Relaxed structures from a DFT study of CH3C(CH)CH adsorbed on W(110)

They can include metastable forms and reference structures, such as a clean host or a free molecule. Learned potentials proposed many of the starting structures, and made any amorphous part.

A slab (C4H5W64), relaxed in rev-vdW-DF2 with the first 32 atoms held:
73
Lattice="10.9878 0 0 -3.6626 10.3594 0 0 0 25" pbc="T T F"
W 0 0 6
W 2.747 0 6
W 5.494 0 6
W 8.241 0 6
W -0.916 2.59 6
W 1.831 2.59 6
W 4.578 2.59 6
W 7.325 2.59 6
W -1.831 5.18 6
W 0.916 5.18 6
W 3.663 5.18 6
W 6.41 5.18 6
W -2.747 7.769 6
W 0 7.769 6
W 2.747 7.769 6
W 5.494 7.769 6
W 0.916 1.295 8.243
W 3.663 1.295 8.243
W 6.41 1.295 8.243
W 9.156 1.295 8.243
W 0 3.885 8.243
W 2.747 3.885 8.243
W 5.494 3.885 8.243
W 8.241 3.885 8.243
W -0.916 6.475 8.243
W 1.831 6.475 8.243
W 4.578 6.475 8.243
W 7.325 6.475 8.243
W -1.831 9.064 8.243
W 0.916 9.064 8.243
W 3.663 9.064 8.243
W 6.41 9.064 8.243
W 0.003 0.002 10.483
W 8.25 0.016 10.48
W -0.905 2.595 10.492
W 1.835 2.591 10.487
W 4.591 2.584 10.496
W 7.345 2.598 10.472
W -1.828 5.18 10.494
W 0.926 5.178 10.494
W 3.661 5.177 10.485
W 6.412 5.178 10.487
W -2.747 7.771 10.486
W -0.01 7.755 10.466
W 2.737 7.776 10.506
W 5.492 7.776 10.491
W -0.908 10.356 10.494
W 1.849 10.357 10.505
W 5.499 3.877 12.649
W 8.24 3.853 12.649
W 4.614 6.439 12.646
W -0.92 6.478 12.639
W 0.918 1.293 12.658
W 3.606 1.335 12.673
W 6.411 1.272 12.724
W 9.145 1.272 12.652
W 0.008 3.888 12.657
W 2.757 3.895 12.665
W 1.843 6.471 12.676
W 7.336 6.464 12.66
W 3.726 9.021 12.723
W -1.837 9.059 12.653
W 0.866 9.066 12.706
W 6.421 9.058 12.658
C 5.038 0.408 14.187
C 2.374 8.511 14.319
H 4.261 1.054 14.714
H 2.436 7.583 14.927
C 1.488 9.498 14.881
C 0.707 9.239 16.141
H -0.258 9.765 16.129
H 0.522 8.165 16.281
H 1.281 9.605 17.01

A slab (C4H5W64), relaxed in rev-vdW-DF2 with the first 32 atoms held:
73
Lattice="10.9878 0 0 -3.6626 10.3594 0 0 0 25" pbc="T T F"
W 0 0 6
W 2.747 0 6
W 5.494 0 6
W 8.241 0 6
W -0.916 2.59 6
W 1.831 2.59 6
W 4.578 2.59 6
W 7.325 2.59 6
W -1.831 5.18 6
W 0.916 5.18 6
W 3.663 5.18 6
W 6.41 5.18 6
W -2.747 7.769 6
W 0 7.769 6
W 2.747 7.769 6
W 5.494 7.769 6
W 0.916 1.295 8.243
W 3.663 1.295 8.243
W 6.41 1.295 8.243
W 9.156 1.295 8.243
W 0 3.885 8.243
W 2.747 3.885 8.243
W 5.494 3.885 8.243
W 8.241 3.885 8.243
W -0.916 6.475 8.243
W 1.831 6.475 8.243
W 4.578 6.475 8.243
W 7.325 6.475 8.243
W -1.831 9.064 8.243
W 0.916 9.064 8.243
W 3.663 9.064 8.243
W 6.41 9.064 8.243
W 2.744 0.001 10.493
W 8.238 -0.001 10.488
W 10.982 0.008 10.488
W 1.831 2.591 10.488
W 4.581 2.585 10.491
W 7.318 2.599 10.512
W 10.063 2.598 10.502
W -1.831 5.185 10.486
W 0.916 5.177 10.488
W 3.672 5.172 10.501
W 6.418 5.168 10.507
W -2.744 7.791 10.464
W 0.002 7.767 10.492
W 2.752 7.76 10.489
W 5.495 7.769 10.487
W 1.828 10.341 10.47
W -0.899 6.471 12.644
W 7.328 6.503 12.637
W -1.831 9.066 12.643
W 0.916 9.063 12.647
W 3.668 9.06 12.649
W 0.917 1.301 12.661
W 3.647 1.294 12.651
W 6.406 1.274 12.658
W 9.212 1.266 12.657
W -0.026 3.894 12.668
W 2.759 3.869 12.665
W 1.831 6.463 12.66
W 4.529 6.486 12.661
W 6.401 9.068 12.653
W 5.436 3.876 12.765
W 8.3 3.869 12.793
C 6.879 5.082 14.147
C 6.831 2.674 14.198
H 6.973 6.016 14.772
H 6.853 1.764 14.85
C 7.086 3.886 14.903
C 7.418 3.912 16.37
H 8.015 4.8 16.62
H 7.982 3.013 16.656
H 6.491 3.942 16.966

A slab (C4H5W64), relaxed in rev-vdW-DF2 with the first 32 atoms held:
73
Lattice="10.9878 0 0 -3.6626 10.3594 0 0 0 25" pbc="T T F"
W 0 0 6
W 2.747 0 6
W 5.494 0 6
W 8.241 0 6
W -0.916 2.59 6
W 1.831 2.59 6
W 4.578 2.59 6
W 7.325 2.59 6
W -1.831 5.18 6
W 0.916 5.18 6
W 3.663 5.18 6
W 6.41 5.18 6
W -2.747 7.769 6
W 0 7.769 6
W 2.747 7.769 6
W 5.494 7.769 6
W 0.916 1.295 8.243
W 3.663 1.295 8.243
W 6.41 1.295 8.243
W 9.156 1.295 8.243
W 0 3.885 8.243
W 2.747 3.885 8.243
W 5.494 3.885 8.243
W 8.241 3.885 8.243
W -0.916 6.475 8.243
W 1.831 6.475 8.243
W 4.578 6.475 8.243
W 7.325 6.475 8.243
W -1.831 9.064 8.243
W 0.916 9.064 8.243
W 3.663 9.064 8.243
W 6.41 9.064 8.243
W 0.014 0.011 10.474
W 8.237 0 10.489
W -0.914 2.592 10.482
W 1.836 2.595 10.494
W 4.579 2.579 10.491
W 7.324 2.586 10.479
W -1.828 5.18 10.483
W 0.92 5.183 10.492
W 3.669 5.169 10.481
W 6.402 5.165 10.473
W 0 7.776 10.496
W 2.759 7.758 10.506
W 5.503 7.762 10.515
W 8.235 7.777 10.508
W -0.911 10.353 10.492
W 1.829 10.355 10.485
W 0.92 1.294 12.637
W 2.779 3.906 12.647
W 5.506 3.868 12.639
W 3.655 1.272 12.655
W 6.416 1.283 12.652
W 9.151 1.33 12.652
W 0.006 3.88 12.658
W 8.244 3.89 12.654
W -0.862 6.432 12.661
W 7.367 6.399 12.697
W 1.835 6.479 12.655
W 4.635 6.497 12.75
W -1.882 9.027 12.722
W 0.9 9.048 12.656
W 3.654 9.086 12.69
W 6.387 9.209 12.697
C 7.606 8.04 14.122
C 4.974 8.157 14.157
C 6.246 7.364 14.452
H -2.78 8.167 15.038
H 4.48 8.492 15.088
C 6.239 6.671 15.81
H 7.117 6.016 15.917
H 5.331 6.059 15.925
H 6.259 7.42 16.622

A slab (C4H5W64), relaxed in rev-vdW-DF2 with the first 32 atoms held:
73
Lattice="10.9878 0 0 -3.6626 10.3594 0 0 0 25" pbc="T T F"
W 0 0 6
W 2.747 0 6
W 5.494 0 6
W 8.241 0 6
W -0.916 2.59 6
W 1.831 2.59 6
W 4.578 2.59 6
W 7.325 2.59 6
W -1.831 5.18 6
W 0.916 5.18 6
W 3.663 5.18 6
W 6.41 5.18 6
W -2.747 7.769 6
W 0 7.769 6
W 2.747 7.769 6
W 5.494 7.769 6
W 0.916 1.295 8.243
W 3.663 1.295 8.243
W 6.41 1.295 8.243
W 9.156 1.295 8.243
W 0 3.885 8.243
W 2.747 3.885 8.243
W 5.494 3.885 8.243
W 8.241 3.885 8.243
W -0.916 6.475 8.243
W 1.831 6.475 8.243
W 4.578 6.475 8.243
W 7.325 6.475 8.243
W -1.831 9.064 8.243
W 0.916 9.064 8.243
W 3.663 9.064 8.243
W 6.41 9.064 8.243
W 0.004 -0.001 10.479
W 2.747 0.005 10.475
W 8.243 0.013 10.49
W -0.912 2.589 10.498
W 1.832 2.593 10.49
W 4.588 2.585 10.492
W 7.324 2.601 10.482
W -1.831 5.18 10.495
W 0.918 5.172 10.492
W 3.659 5.176 10.493
W 6.408 5.179 10.485
W -2.747 7.769 10.481
W -0.004 7.764 10.484
W 2.743 7.761 10.494
W 5.492 7.771 10.491
W 1.848 10.352 10.504
W 9.185 1.288 12.639
W 8.233 3.868 12.645
W -0.918 6.47 12.64
W -1.837 9.061 12.649
W 0.924 1.291 12.652
W 3.659 1.284 12.655
W 0.005 3.892 12.662
W 2.75 3.905 12.659
W 5.496 3.86 12.665
W 4.642 6.433 12.655
W 1.872 6.5 12.7
W 7.33 6.467 12.661
W 3.753 9.029 12.724
W 0.851 9.075 12.664
W 6.439 9.051 12.655
W 6.366 1.264 12.752
C 2.137 8.325 14.193
C 7 0.139 14.466
H 2.041 7.324 14.727
C 3.034 9.186 14.946
H 7.736 0.645 15.117
H 3.934 7.578 16.091
C 3.685 8.646 16.197
H 4.602 9.196 16.443
H 2.986 8.743 17.044
